Relaxed crystal structures

CuHg2AlTe4 (I-42m), relaxed in HSE06:
{"group": "I-42m", "cell": {"a": 6.295, "c": 12.628}, "sites": [["Cu", "2a", 0, 0, 0], ["Hg", "4d", 0, 0.5, 0.25], ["Al", "2b", 0, 0, 0.5], ["Te", "8i", 0.2491, 0.2491, 0.1122]]}
